Relaxed structures from a DFT study of Nb at the coincidence interface of Mo(110) with Ru(0001)

They can include metastable forms and reference structures, such as a clean host or a free molecule. Learned potentials proposed many of the starting structures, and made any amorphous part.

A periodic cell (Mo89NbRu64), relaxed in r2SCAN with the first 31 atoms held:
154
Lattice="-5.4571 -7.7175 0 11.8238 -2.5725 0 -0.0549 -0.0776 21.9907" pbc="T T T"
Ru -0.762 -8.306 18.39
Ru -5.352 -7.652 18.4
Ru 6.519 -7.525 18.443
Ru 1.784 -7.045 18.424
Ru 4.373 -6.079 18.427
Ru -0.421 -5.485 18.424
Ru 6.842 -4.699 18.4
Ru 9.372 -3.754 18.443
Ru 4.514 -3.25 18.439
Ru -0.374 -2.723 18.427
Ru 2.247 -1.646 18.439
Ru 4.053 -8.742 18.524
Ru -2.884 -6.584 18.488
Ru 9.046 -6.485 18.524
Ru 7.026 -2.016 18.488
Ru 2.083 -4.283 18.559
Mo -3.232 -7.916 20.695
Mo 2.267 -7.928 20.73
Mo 4.991 -7.882 20.741
Mo 7.729 -7.918 20.704
Mo -0.415 -7.815 20.73
Mo 1.317 -5.367 20.724
Mo 6.768 -5.431 20.709
Mo -1.415 -5.324 20.73
Mo 4.039 -5.251 20.724
Mo 9.545 -5.314 20.741
Mo 0.518 -2.761 20.724
Mo 5.887 -2.788 20.695
Mo 11.262 -2.821 20.709
Mo 3.181 -2.73 20.727
Mo 8.598 -2.744 20.704
Mo 1.391 -9.119 0.945
Mo 6.842 -9.127 0.949
Mo -2.253 -6.543 0.945
Mo 5.032 -3.969 0.948
Mo 7.748 -3.98 0.949
Mo 1.391 -1.393 0.949
Mo 4.125 -1.388 0.949
Mo 4.114 -9.125 0.953
Mo 5.935 -6.551 0.961
Mo 0.485 -6.537 0.976
Mo 3.206 -6.537 0.962
Mo 8.659 -6.55 0.955
Mo -0.423 -3.971 0.961
Mo 2.302 -3.964 0.967
Mo 10.479 -3.977 0.962
Mo -3.162 -7.832 3.181
Mo -0.432 -7.828 3.174
Mo 2.296 -7.833 3.176
Mo 5.022 -7.834 3.18
Mo 7.75 -7.835 3.177
Mo -1.346 -5.257 3.177
Mo 1.386 -5.256 3.182
Mo 4.116 -5.256 3.178
Mo 6.839 -5.263 3.171
Mo 9.571 -5.262 3.18
Mo 0.477 -2.682 3.182
Mo 3.206 -2.682 3.177
Mo 5.93 -2.686 3.178
Mo 8.658 -2.691 3.176
Mo 11.386 -2.691 3.168
Mo 1.38 -9.119 5.398
Mo 4.11 -9.12 5.398
Mo 6.839 -9.121 5.406
Mo -2.254 -6.547 5.398
Mo 0.473 -6.543 5.402
Mo 3.2 -6.541 5.404
Mo 5.923 -6.546 5.402
Mo 8.655 -6.547 5.399
Mo -0.433 -3.971 5.409
Mo 2.293 -3.968 5.408
Mo 5.02 -3.972 5.403
Mo 7.742 -3.975 5.4
Mo 10.474 -3.979 5.41
Mo 1.379 -1.399 5.404
Mo 4.112 -1.397 5.41
Mo -3.17 -7.838 7.632
Mo -0.434 -7.829 7.605
Mo 2.292 -7.833 7.62
Mo 5.005 -7.838 7.608
Mo 7.739 -7.847 7.61
Mo -1.354 -5.254 7.628
Mo 1.385 -5.252 7.624
Mo 4.102 -5.253 7.635
Mo 6.829 -5.271 7.628
Mo 9.562 -5.261 7.615
Mo 0.474 -2.685 7.641
Mo 3.201 -2.678 7.637
Mo 5.921 -2.686 7.632
Mo 8.644 -2.687 7.617
Mo 11.373 -2.695 7.627
Mo 6.831 -9.141 9.84
Mo 5.884 -6.654 9.837
Mo 0.445 -6.576 9.82
Mo 7.712 -3.959 9.836
Mo 4.167 -1.308 9.846
Mo 1.4 -9.171 9.859
Mo 4.106 -9.083 9.857
Mo -2.303 -6.576 9.852
Mo 3.185 -6.489 9.861
Nb 8.676 -6.529 9.907
Mo 2.289 -3.974 9.887
Mo 4.995 -3.983 9.878
Mo 10.376 -3.971 9.851
Mo -0.361 -3.949 9.871
Mo 1.37 -1.427 9.88
Ru 1.162 -5.595 12.034
Ru 8.633 -2.362 12.03
Ru 5.666 -8.871 12.149
Ru 0.824 -8.302 12.142
Ru -3.866 -7.843 12.103
Ru 8.094 -7.791 12.075
Ru -1.287 -6.817 12.144
Ru 3.659 -4.593 12.128
Ru 6.179 -3.367 12.11
Ru 1.281 -2.912 12.138
Ru 3.402 -7.343 12.161
Ru 5.892 -6.004 12.177
Ru 8.402 -4.981 12.179
Ru -1.228 -4.075 12.173
Ru 3.753 -1.927 12.155
Ru -0.793 -1.304 12.189
Ru -0.727 -8.268 14.228
Ru 6.561 -7.543 14.248
Ru 1.808 -7.07 14.226
Ru -0.444 -5.485 14.233
Ru 7.047 -2.064 14.243
Ru 6.384 -10.262 14.256
Ru 4.072 -8.74 14.287
Ru -2.926 -6.59 14.25
Ru 9.048 -6.469 14.284
Ru 4.308 -6 14.252
Ru 6.839 -4.795 14.265
Ru 2.054 -4.334 14.265
Ru 9.348 -3.714 14.255
Ru 4.55 -3.275 14.252
Ru -0.264 -2.771 14.265
Ru 2.216 -1.624 14.252
Ru 5.65 -8.839 16.343
Ru 0.875 -8.359 16.33
Ru -3.827 -7.883 16.304
Ru 8.142 -7.756 16.321
Ru 3.371 -7.285 16.349
Ru -1.354 -6.786 16.329
Ru 5.917 -6.09 16.341
Ru 1.149 -5.613 16.293
Ru 8.426 -5.014 16.344
Ru 3.628 -4.561 16.336
Ru 6.12 -3.337 16.304
Ru 1.313 -2.923 16.338
Ru 8.615 -2.298 16.323
Ru 3.812 -1.842 16.309
Ru -0.896 -1.272 16.341
Ru -1.176 -4.073 16.351

A periodic cell (Mo89NbRu64), relaxed in r2SCAN with the first 31 atoms held:
154
Lattice="-5.4571 -7.7175 0 11.8238 -2.5725 0 -0.0549 -0.0776 21.9907" pbc="T T T"
Ru -0.762 -8.306 18.39
Ru -5.352 -7.652 18.4
Ru 6.519 -7.525 18.443
Ru 1.784 -7.045 18.424
Ru 4.373 -6.079 18.427
Ru -0.421 -5.485 18.424
Ru 6.842 -4.699 18.4
Ru 9.372 -3.754 18.443
Ru 4.514 -3.25 18.439
Ru -0.374 -2.723 18.427
Ru 2.247 -1.646 18.439
Ru 4.053 -8.742 18.524
Ru -2.884 -6.584 18.488
Ru 9.046 -6.485 18.524
Ru 7.026 -2.016 18.488
Ru 2.083 -4.283 18.559
Mo -3.232 -7.916 20.695
Mo 2.267 -7.928 20.73
Mo 4.991 -7.882 20.741
Mo 7.729 -7.918 20.704
Mo -0.415 -7.815 20.73
Mo 1.317 -5.367 20.724
Mo 6.768 -5.431 20.709
Mo -1.415 -5.324 20.73
Mo 4.039 -5.251 20.724
Mo 9.545 -5.314 20.741
Mo 0.518 -2.761 20.724
Mo 5.887 -2.788 20.695
Mo 11.262 -2.821 20.709
Mo 3.181 -2.73 20.727
Mo 8.598 -2.744 20.704
Mo 1.394 -9.12 0.945
Mo -2.25 -6.544 0.944
Mo 5.035 -3.97 0.949
Mo 7.75 -3.98 0.947
Mo 1.393 -1.393 0.949
Mo 4.128 -1.389 0.948
Mo 4.117 -9.126 0.954
Mo 6.845 -9.128 0.95
Mo 5.938 -6.552 0.961
Mo 8.662 -6.551 0.955
Mo 0.488 -6.538 0.977
Mo 3.208 -6.538 0.961
Mo -0.419 -3.972 0.959
Mo 2.305 -3.964 0.967
Mo 10.482 -3.978 0.961
Mo -3.155 -7.835 3.179
Mo -0.427 -7.829 3.174
Mo 2.301 -7.834 3.176
Mo 5.026 -7.834 3.178
Mo 7.755 -7.838 3.176
Mo -1.342 -5.259 3.178
Mo 1.392 -5.257 3.182
Mo 4.121 -5.257 3.178
Mo 6.845 -5.266 3.172
Mo 9.576 -5.263 3.175
Mo 0.482 -2.684 3.181
Mo 3.213 -2.684 3.176
Mo 5.936 -2.688 3.178
Mo 8.664 -2.692 3.176
Mo 11.392 -2.692 3.171
Mo 1.389 -9.122 5.398
Mo 4.115 -9.121 5.397
Mo 6.844 -9.126 5.399
Mo -2.247 -6.551 5.399
Mo 5.93 -6.551 5.402
Mo 8.663 -6.553 5.403
Mo 0.48 -6.546 5.4
Mo 3.208 -6.544 5.406
Mo -0.427 -3.973 5.407
Mo 2.302 -3.97 5.408
Mo 5.029 -3.977 5.402
Mo 7.752 -3.979 5.401
Mo 10.483 -3.98 5.41
Mo 1.391 -1.403 5.402
Mo 4.121 -1.401 5.41
Mo -3.162 -7.837 7.635
Mo -0.423 -7.833 7.604
Mo 2.297 -7.832 7.619
Mo 5.021 -7.841 7.618
Mo 7.759 -7.835 7.607
Mo -1.339 -5.257 7.623
Mo 1.393 -5.253 7.625
Mo 4.114 -5.257 7.634
Mo 6.841 -5.273 7.624
Mo 9.569 -5.271 7.614
Mo 0.484 -2.691 7.639
Mo 3.217 -2.684 7.634
Mo 5.935 -2.692 7.635
Mo 8.652 -2.692 7.619
Mo 11.378 -2.708 7.615
Mo 0.453 -6.58 9.819
Mo 5.931 -6.622 9.845
Mo 7.73 -3.993 9.84
Mo 10.371 -4.013 9.842
Mo 4.179 -1.312 9.85
Mo 1.405 -9.177 9.858
Nb 6.835 -9.166 9.886
Mo 4.086 -9.08 9.853
Mo -2.267 -6.544 9.852
Mo 3.198 -6.493 9.868
Mo 8.691 -6.535 9.862
Mo -0.374 -3.954 9.867
Mo 2.297 -3.984 9.887
Mo 5.009 -4 9.874
Mo 1.405 -1.453 9.875
Ru 8.091 -7.761 12.044
Ru 1.158 -5.592 12.034
Ru 8.627 -2.361 12.032
Ru 0.819 -8.302 12.142
Ru -3.841 -7.866 12.132
Ru 3.65 -4.589 12.132
Ru 6.169 -3.364 12.104
Ru 1.276 -2.905 12.135
Ru 5.635 -8.844 12.179
Ru 3.393 -7.346 12.167
Ru -1.287 -6.813 12.152
Ru 5.865 -6.008 12.198
Ru 8.387 -5.008 12.155
Ru -1.248 -4.073 12.158
Ru 3.747 -1.925 12.155
Ru -0.788 -1.276 12.168
Ru -0.728 -8.266 14.232
Ru 1.799 -7.068 14.228
Ru -2.932 -6.582 14.248
Ru -0.447 -5.476 14.228
Ru 9.344 -3.718 14.242
Ru 7.043 -2.063 14.241
Ru 6.385 -10.259 14.258
Ru 4.066 -8.741 14.295
Ru 6.566 -7.539 14.254
Ru 9.043 -6.467 14.287
Ru 4.296 -5.995 14.263
Ru 6.839 -4.792 14.259
Ru 2.049 -4.331 14.265
Ru 4.546 -3.273 14.252
Ru -0.273 -2.765 14.252
Ru 2.214 -1.626 14.258
Ru 5.649 -8.838 16.345
Ru 0.873 -8.359 16.33
Ru -3.827 -7.88 16.306
Ru 8.143 -7.753 16.325
Ru -1.356 -6.782 16.328
Ru 5.915 -6.087 16.341
Ru 1.144 -5.61 16.293
Ru 8.426 -5.012 16.342
Ru 3.624 -4.558 16.339
Ru -1.177 -4.069 16.349
Ru 6.119 -3.337 16.302
Ru 1.306 -2.921 16.337
Ru 8.612 -2.302 16.322
Ru 3.81 -1.841 16.309
Ru -0.898 -1.27 16.337
Ru 3.367 -7.285 16.35

A slab (Mo89NbRu64), relaxed in r2SCAN with the first 31 atoms held:
154
Lattice="-5.4571 -7.7175 0 11.8238 -2.5725 0 0 0 32.57" pbc="T T F"
Ru -0.761 -8.306 12.695
Ru -5.352 -7.652 12.705
Ru 6.519 -7.525 12.748
Ru 1.785 -7.045 12.729
Ru 4.373 -6.079 12.733
Ru -0.421 -5.485 12.729
Ru 6.843 -4.699 12.705
Ru 9.372 -3.754 12.748
Ru 4.515 -3.25 12.744
Ru -0.373 -2.723 12.733
Ru 2.247 -1.647 12.744
Ru 4.053 -8.742 12.829
Ru -2.884 -6.584 12.793
Ru 9.047 -6.485 12.829
Ru 7.027 -2.016 12.793
Ru 2.083 -4.283 12.865
Mo -3.232 -7.916 15
Mo 2.268 -7.928 15.035
Mo 4.991 -7.882 15.046
Mo 7.729 -7.918 15.009
Mo -0.414 -7.815 15.035
Mo 1.317 -5.367 15.029
Mo 6.769 -5.432 15.014
Mo -1.415 -5.324 15.035
Mo 4.04 -5.251 15.029
Mo 9.545 -5.314 15.046
Mo 0.519 -2.761 15.029
Mo 5.887 -2.788 15
Mo 11.263 -2.821 15.014
Mo 3.182 -2.73 15.032
Mo 8.598 -2.745 15.009
Ru 5.663 -8.872 6.51
Ru 0.883 -8.382 6.509
Ru -3.888 -7.896 6.503
Ru 8.157 -7.74 6.501
Ru 3.387 -7.262 6.51
Ru -1.378 -6.782 6.509
Ru 5.892 -6.131 6.517
Ru 1.119 -5.647 6.506
Ru 8.392 -5.009 6.512
Ru 3.622 -4.539 6.5
Ru -1.158 -4.049 6.509
Ru 10.896 -3.88 6.517
Ru 6.125 -3.402 6.503
Ru 1.332 -2.921 6.5
Ru 8.626 -2.281 6.501
Ru 3.842 -1.798 6.5
Ru 4.069 -8.707 8.544
Ru -0.704 -8.227 8.517
Ru 6.582 -7.569 8.536
Ru 1.802 -7.082 8.524
Ru -2.963 -6.594 8.53
Ru 4.302 -5.974 8.529
Ru -0.46 -5.482 8.524
Ru 6.815 -4.826 8.519
Ru 2.04 -4.347 8.531
Ru -2.748 -3.888 8.544
Ru 9.312 -3.711 8.536
Ru 4.53 -3.246 8.519
Ru -0.248 -2.756 8.528
Ru 7.045 -2.096 8.53
Ru 2.246 -1.632 8.518
Ru -0.004 -0.004 8.519
Ru 5.651 -8.851 10.637
Ru 0.877 -8.367 10.634
Ru -3.839 -7.895 10.604
Ru 8.15 -7.749 10.628
Ru 3.374 -7.274 10.642
Ru -1.364 -6.781 10.634
Ru 5.911 -6.1 10.632
Ru 1.142 -5.616 10.608
Ru 8.411 -5.015 10.636
Ru 3.626 -4.55 10.639
Ru -1.166 -4.063 10.642
Ru 6.11 -3.354 10.604
Ru 1.317 -2.92 10.639
Ru 8.619 -2.291 10.628
Ru 3.819 -1.828 10.597
Ru -0.905 -1.281 10.631
Mo 6.792 -9.203 17.245
Mo -2.302 -6.62 17.244
Mo 7.7 -4.057 17.246
Mo 4.982 -4.045 17.247
Mo 1.341 -1.47 17.25
Mo 4.075 -1.465 17.245
Mo 6.798 -1.479 17.244
Mo 4.066 -9.2 17.252
Mo 0.434 -6.617 17.273
Mo 3.156 -6.614 17.258
Mo 5.887 -6.627 17.256
Mo 8.61 -6.625 17.251
Mo 10.431 -4.053 17.255
Mo -0.472 -4.048 17.259
Mo 2.252 -4.042 17.261
Mo -3.209 -7.909 19.476
Mo -0.48 -7.904 19.47
Mo 2.253 -7.911 19.472
Mo 4.978 -7.908 19.473
Mo 7.707 -7.913 19.473
Mo -1.394 -5.333 19.469
Mo 1.338 -5.334 19.482
Mo 4.069 -5.332 19.47
Mo 6.794 -5.339 19.467
Mo 9.527 -5.335 19.476
Mo 0.433 -2.76 19.474
Mo 3.162 -2.758 19.474
Mo 5.887 -2.763 19.473
Mo 8.613 -2.765 19.469
Mo 11.341 -2.766 19.469
Mo 1.337 -9.194 21.697
Mo 4.071 -9.195 21.703
Mo 6.794 -9.193 21.703
Mo -2.298 -6.625 21.707
Mo 0.429 -6.621 21.7
Mo 3.159 -6.621 21.703
Mo 5.886 -6.621 21.698
Mo 8.615 -6.621 21.7
Mo -0.479 -4.048 21.712
Mo 2.252 -4.049 21.703
Mo 4.979 -4.048 21.701
Mo 7.707 -4.049 21.7
Mo 10.435 -4.049 21.701
Mo 1.338 -1.474 21.701
Mo 4.068 -1.478 21.706
Mo -3.208 -7.902 23.944
Mo -0.478 -7.908 23.942
Mo 2.249 -7.908 23.941
Mo 4.976 -7.909 23.939
Mo 7.706 -7.906 23.94
Mo -1.389 -5.335 23.94
Mo 1.341 -5.335 23.943
Mo 4.07 -5.335 23.94
Mo 6.797 -5.335 23.941
Mo 9.523 -5.336 23.942
Mo 0.43 -2.767 23.944
Mo 5.89 -2.764 23.939
Mo 8.613 -2.76 23.937
Mo 3.147 -2.754 23.953
Mo 11.356 -2.771 23.956
Mo 1.346 -9.192 26.064
Mo 4.069 -9.195 26.069
Mo 6.791 -9.162 26.069
Mo -2.3 -6.617 26.07
Mo 0.429 -6.62 26.067
Mo 3.157 -6.625 26.062
Mo 5.89 -6.618 26.063
Mo 8.618 -6.62 26.067
Mo -0.479 -4.053 26.071
Mo 2.252 -4.081 26.07
Mo 7.7 -4.051 26.064
Mo 10.405 -4.054 26.066
Mo 4.977 -4.046 26.067
Mo 4.097 -1.469 26.065
Nb 1.341 -1.477 26.21

A slab (Mo89NbRu64), relaxed in r2SCAN with the first 31 atoms held:
154
Lattice="-5.4571 -7.7175 0 11.8238 -2.5725 0 0 0 32.57" pbc="T T F"
Ru -0.761 -8.306 12.695
Ru -5.352 -7.652 12.705
Ru 6.519 -7.525 12.748
Ru 1.785 -7.045 12.729
Ru 4.373 -6.079 12.733
Ru -0.421 -5.485 12.729
Ru 6.843 -4.699 12.705
Ru 9.372 -3.754 12.748
Ru 4.515 -3.25 12.744
Ru -0.373 -2.723 12.733
Ru 2.247 -1.647 12.744
Ru 4.053 -8.742 12.829
Ru -2.884 -6.584 12.793
Ru 9.047 -6.485 12.829
Ru 7.027 -2.016 12.793
Ru 2.083 -4.283 12.865
Mo -3.232 -7.916 15
Mo 2.268 -7.928 15.035
Mo 4.991 -7.882 15.046
Mo 7.729 -7.918 15.009
Mo -0.414 -7.815 15.035
Mo 1.317 -5.367 15.029
Mo 6.769 -5.432 15.014
Mo -1.415 -5.324 15.035
Mo 4.04 -5.251 15.029
Mo 9.545 -5.314 15.046
Mo 0.519 -2.761 15.029
Mo 5.887 -2.788 15
Mo 11.263 -2.821 15.014
Mo 3.182 -2.73 15.032
Mo 8.598 -2.745 15.009
Ru 5.663 -8.872 6.511
Ru 0.883 -8.382 6.51
Ru -3.888 -7.896 6.504
Ru 8.157 -7.74 6.501
Ru 3.387 -7.262 6.511
Ru -1.378 -6.782 6.51
Ru 5.892 -6.131 6.518
Ru 1.119 -5.647 6.506
Ru 8.392 -5.009 6.512
Ru 3.622 -4.539 6.501
Ru -1.158 -4.05 6.51
Ru 10.896 -3.88 6.517
Ru 6.125 -3.402 6.503
Ru 1.332 -2.921 6.5
Ru 8.626 -2.281 6.501
Ru 3.841 -1.798 6.501
Ru 4.069 -8.707 8.544
Ru -0.704 -8.227 8.518
Ru 6.582 -7.569 8.536
Ru 1.802 -7.082 8.524
Ru -2.963 -6.595 8.53
Ru 4.302 -5.974 8.529
Ru -0.46 -5.483 8.524
Ru 6.815 -4.826 8.519
Ru 2.04 -4.348 8.531
Ru -2.748 -3.888 8.544
Ru 9.312 -3.711 8.536
Ru 4.53 -3.246 8.519
Ru -0.248 -2.757 8.529
Ru 7.045 -2.096 8.53
Ru 2.246 -1.632 8.519
Ru -0.004 -0.004 8.519
Ru 5.651 -8.851 10.637
Ru 0.877 -8.367 10.634
Ru -3.838 -7.895 10.604
Ru 8.15 -7.75 10.629
Ru 3.374 -7.274 10.642
Ru -1.364 -6.781 10.634
Ru 5.911 -6.1 10.632
Ru 1.142 -5.616 10.608
Ru 8.411 -5.015 10.637
Ru 3.626 -4.55 10.639
Ru -1.166 -4.063 10.642
Ru 6.11 -3.355 10.604
Ru 1.317 -2.92 10.639
Ru 8.619 -2.291 10.628
Ru 3.819 -1.828 10.597
Ru -0.904 -1.281 10.632
Mo 6.792 -9.203 17.246
Mo -2.302 -6.62 17.243
Mo 7.699 -4.056 17.244
Mo 4.982 -4.045 17.246
Mo 1.341 -1.47 17.246
Mo 4.075 -1.465 17.246
Mo 6.799 -1.479 17.243
Mo 4.067 -9.2 17.252
Mo 0.434 -6.617 17.274
Mo 3.157 -6.614 17.258
Mo 5.886 -6.626 17.255
Mo 8.61 -6.625 17.253
Mo 10.431 -4.053 17.256
Mo -0.472 -4.048 17.259
Mo 2.252 -4.042 17.262
Mo -3.208 -7.907 19.478
Mo -0.476 -7.906 19.467
Mo 2.255 -7.913 19.472
Mo 4.978 -7.908 19.474
Mo 7.703 -7.91 19.47
Mo -1.394 -5.333 19.471
Mo 1.342 -5.338 19.478
Mo 4.069 -5.332 19.471
Mo 6.792 -5.338 19.467
Mo 9.523 -5.333 19.473
Mo 0.431 -2.762 19.476
Mo 3.161 -2.758 19.474
Mo 5.887 -2.763 19.474
Mo 8.612 -2.765 19.47
Mo 11.341 -2.766 19.47
Mo 4.07 -9.195 21.705
Mo 6.793 -9.193 21.705
Mo -2.302 -6.63 21.689
Mo 0.436 -6.626 21.696
Mo 3.162 -6.624 21.706
Mo 5.882 -6.619 21.701
Mo 8.607 -6.616 21.697
Mo -0.475 -4.042 21.694
Mo 2.253 -4.049 21.705
Mo 4.979 -4.049 21.703
Mo 7.704 -4.047 21.704
Mo 10.434 -4.048 21.703
Mo 1.338 -1.474 21.704
Mo 4.069 -1.479 21.707
Mo 6.797 -1.479 21.701
Mo 2.251 -7.909 23.95
Mo 7.688 -7.907 23.947
Nb -1.39 -5.335 23.942
Mo 9.518 -5.32 23.95
Mo 3.158 -2.762 23.947
Mo 8.616 -2.765 23.949
Mo -3.211 -7.911 23.951
Mo -0.474 -7.925 23.95
Mo 4.98 -7.909 23.952
Mo 1.357 -5.334 23.95
Mo 4.065 -5.335 23.952
Mo 6.795 -5.334 23.95
Mo 0.432 -2.759 23.951
Mo 5.886 -2.76 23.951
Mo 11.344 -2.763 23.95
Mo 1.343 -9.195 26.077
Mo 4.069 -9.193 26.075
Mo 6.797 -9.194 26.077
Mo -2.309 -6.635 26.097
Mo 0.435 -6.625 26.084
Mo 3.162 -6.623 26.077
Mo 5.884 -6.62 26.078
Mo 8.612 -6.616 26.083
Mo 10.436 -4.05 26.076
Mo -0.47 -4.034 26.098
Mo 2.245 -4.049 26.078
Mo 4.976 -4.048 26.073
Mo 7.703 -4.048 26.077
Mo 1.34 -1.477 26.076
Mo 4.066 -1.473 26.075

A slab (Mo90NbRu64), relaxed in r2SCAN with the first 31 atoms held:
155
Lattice="-5.4571 -7.7175 0 11.8238 -2.5725 0 0 0 32.57" pbc="T T F"
Ru -0.761 -8.306 12.695
Ru -5.352 -7.652 12.705
Ru 6.519 -7.525 12.748
Ru 1.785 -7.045 12.729
Ru 4.373 -6.079 12.733
Ru -0.421 -5.485 12.729
Ru 6.843 -4.699 12.705
Ru 9.372 -3.754 12.748
Ru 4.515 -3.25 12.744
Ru -0.373 -2.723 12.733
Ru 2.247 -1.647 12.744
Ru 4.053 -8.742 12.829
Ru -2.884 -6.584 12.793
Ru 9.047 -6.485 12.829
Ru 7.027 -2.016 12.793
Ru 2.083 -4.283 12.865
Mo -3.232 -7.916 15
Mo 2.268 -7.928 15.035
Mo 4.991 -7.882 15.046
Mo 7.729 -7.918 15.009
Mo -0.414 -7.815 15.035
Mo 1.317 -5.367 15.029
Mo 6.769 -5.432 15.014
Mo -1.415 -5.324 15.035
Mo 4.04 -5.251 15.029
Mo 9.545 -5.314 15.046
Mo 0.519 -2.761 15.029
Mo 5.887 -2.788 15
Mo 11.263 -2.821 15.014
Mo 3.182 -2.73 15.032
Mo 8.598 -2.745 15.009
Nb 4.547 -3.237 4.777
Ru 3.546 -4.628 6.437
Ru 6.259 -3.414 6.431
Ru 3.781 -1.685 6.434
Ru 5.658 -8.848 6.505
Ru 0.891 -8.365 6.492
Ru -3.873 -7.891 6.499
Ru 8.149 -7.736 6.504
Ru 3.393 -7.268 6.507
Ru -1.389 -6.785 6.506
Ru 5.904 -6.155 6.501
Ru 1.111 -5.651 6.502
Ru 8.399 -4.998 6.507
Ru -1.137 -4.043 6.505
Ru 1.305 -2.915 6.487
Ru 8.63 -2.294 6.498
Ru -0.924 -1.315 6.517
Ru 6.357 -10.286 8.514
Ru 4.078 -8.711 8.548
Ru -0.684 -8.226 8.526
Ru 6.584 -7.575 8.536
Ru 1.809 -7.076 8.526
Ru -2.964 -6.592 8.531
Ru 4.321 -5.978 8.541
Ru -0.465 -5.477 8.529
Ru 6.809 -4.841 8.532
Ru 2.026 -4.331 8.545
Ru -2.738 -3.892 8.543
Ru 9.314 -3.711 8.539
Ru 4.531 -3.246 8.523
Ru -0.259 -2.756 8.532
Ru 7.041 -2.078 8.541
Ru 2.227 -1.642 8.538
Ru 5.655 -8.853 10.64
Ru 0.878 -8.367 10.645
Ru -3.841 -7.889 10.603
Ru 8.151 -7.749 10.629
Ru 3.374 -7.273 10.641
Ru -1.366 -6.782 10.631
Ru 5.911 -6.096 10.645
Ru 1.143 -5.617 10.606
Ru 8.414 -5.014 10.635
Ru 3.623 -4.551 10.629
Ru -1.167 -4.062 10.647
Ru 10.918 -3.849 10.633
Ru 6.118 -3.355 10.594
Ru 8.62 -2.29 10.627
Ru 3.819 -1.821 10.586
Ru 1.316 -2.922 10.654
Mo 6.792 -9.204 17.246
Mo -2.302 -6.621 17.243
Mo 7.699 -4.057 17.246
Mo 4.982 -4.047 17.247
Mo 1.342 -1.47 17.248
Mo 4.076 -1.466 17.247
Mo 6.799 -1.479 17.243
Mo 4.067 -9.2 17.253
Mo 0.434 -6.617 17.275
Mo 3.156 -6.615 17.257
Mo 5.887 -6.627 17.257
Mo 8.61 -6.626 17.254
Mo 10.431 -4.053 17.256
Mo -0.472 -4.048 17.258
Mo 2.253 -4.043 17.262
Mo -3.209 -7.909 19.474
Mo -0.478 -7.906 19.468
Mo 2.253 -7.912 19.474
Mo 4.977 -7.908 19.474
Mo 7.706 -7.912 19.471
Mo -1.394 -5.334 19.473
Mo 1.339 -5.337 19.479
Mo 4.069 -5.333 19.471
Mo 6.795 -5.34 19.468
Mo 9.526 -5.335 19.474
Mo 0.432 -2.761 19.473
Mo 3.162 -2.759 19.472
Mo 5.888 -2.764 19.474
Mo 8.613 -2.765 19.47
Mo 11.341 -2.767 19.468
Mo 4.07 -9.195 21.702
Mo 6.796 -9.194 21.703
Mo -2.298 -6.624 21.701
Mo 0.43 -6.622 21.702
Mo 3.159 -6.622 21.706
Mo 5.886 -6.622 21.701
Mo 8.614 -6.621 21.703
Mo 10.435 -4.051 21.701
Mo -0.48 -4.049 21.705
Mo 2.25 -4.049 21.703
Mo 4.98 -4.05 21.701
Mo 7.707 -4.049 21.703
Mo 1.338 -1.475 21.701
Mo 4.068 -1.478 21.706
Mo 6.795 -1.478 21.7
Mo -3.208 -7.908 23.946
Mo -0.48 -7.91 23.946
Mo 2.249 -7.908 23.945
Mo 4.978 -7.91 23.946
Mo 7.706 -7.908 23.944
Mo -1.389 -5.336 23.945
Mo 1.34 -5.334 23.946
Mo 4.068 -5.336 23.946
Mo 6.797 -5.336 23.946
Mo 9.524 -5.337 23.945
Mo 0.43 -2.764 23.946
Mo 3.159 -2.764 23.943
Mo 5.888 -2.763 23.946
Mo 8.615 -2.763 23.944
Mo 11.345 -2.763 23.946
Mo 1.34 -9.195 26.067
Mo 4.069 -9.194 26.069
Mo 6.796 -9.194 26.068
Mo -2.299 -6.622 26.067
Mo 0.43 -6.622 26.069
Mo 3.159 -6.622 26.067
Mo 5.889 -6.623 26.068
Mo 8.617 -6.621 26.069
Mo 2.248 -4.051 26.07
Mo 7.707 -4.05 26.068
Mo -0.479 -4.049 26.067
Mo 4.976 -4.049 26.067
Mo 10.434 -4.049 26.068
Mo 1.341 -1.478 26.067
Mo 4.068 -1.476 26.068
